Relaxed point defects in Nb49Ge23 (Pm)

Each is one defect in a periodic cell, named by the atoms that it adds and removes. Nearby atoms may have rearranged, and its site needn't be the most stable one. Unless it was free, the lattice is the bulk crystal's, which may come from another functional.

One Nb vacancy (Ge23Nb48), relaxed in r2SCAN:
71
Lattice="0 -10.6057 0 -10.9155 0 0.0276 -8.619 0 -10.682" pbc="T T T"
Ge -12.062 -7.081 -10.079
Ge -12.061 -3.577 -10.079
Ge -12.087 -0.026 -10.078
Nb -9.945 -8.868 -10.007
Nb -9.921 -5.329 -10.019
Nb -9.945 -1.789 -10.007
Nb -14.973 -7.097 -9.474
Nb -14.973 -3.56 -9.474
Nb -14.959 -0.026 -9.459
Nb -17.516 -8.863 -9.057
Nb -17.516 -1.794 -9.057
Nb -17.529 -5.329 -9.039
Ge -8.465 -7.103 -8.608
Ge -8.465 -3.554 -8.608
Ge -8.457 -0.026 -8.615
Nb -12.897 -8.856 -8.358
Nb -12.907 -5.329 -8.353
Nb -12.897 -1.801 -8.357
Nb -10.895 -7.096 -7.569
Nb -10.895 -3.562 -7.57
Nb -10.887 -0.026 -7.586
Ge -15.333 -8.863 -7.36
Ge -15.333 -1.794 -7.361
Ge -15.341 -5.329 -7.344
Nb -6.277 -7.106 -6.915
Nb -6.277 -3.551 -6.915
Nb -6.266 -0.026 -6.933
Nb -8.83 -8.869 -6.491
Nb -8.831 -5.329 -6.48
Nb -8.83 -1.789 -6.491
Nb -13.838 -0.026 -5.981
Nb -13.877 -7.108 -5.928
Nb -13.877 -3.55 -5.928
Ge -11.738 -8.864 -5.839
Ge -11.736 -5.329 -5.842
Ge -11.737 -1.794 -5.839
Ge -7.741 -0.026 -4.753
Nb -5.638 -8.864 -4.701
Ge -7.775 -7.105 -4.742
Ge -7.774 -3.552 -4.742
Nb -5.637 -1.793 -4.701
Nb -5.634 -5.329 -4.641
Nb -10.662 -7.105 -4.121
Nb -10.662 -3.552 -4.12
Nb -10.652 -0.026 -4.139
Nb -13.319 -8.963 -3.693
Nb -13.255 -5.329 -3.685
Nb -13.319 -1.694 -3.693
Ge -4.178 -7.145 -3.254
Ge -4.178 -3.512 -3.253
Nb -8.578 -8.892 -3.019
Nb -8.608 -5.329 -3.027
Nb -8.577 -1.765 -3.019
Nb -6.398 -0.026 -2.305
Nb -6.588 -7.09 -2.247
Nb -6.588 -3.567 -2.247
Ge -11.055 -8.886 -2.035
Ge -11.043 -5.329 -2.008
Ge -11.055 -1.771 -2.035
Nb -1.977 -7.111 -1.598
Nb -1.977 -3.546 -1.598
Nb -2.028 -0.026 -1.599
Nb -4.514 -5.329 -1.158
Nb -4.512 -8.834 -1.078
Nb -4.512 -1.823 -1.078
Ge -7.371 -8.9 -0.552
Nb -9.546 -7.111 -0.626
Nb -9.546 -3.547 -0.626
Ge -7.371 -1.757 -0.552
Nb -9.52 -0.026 -0.623
Ge -7.418 -5.329 -0.525
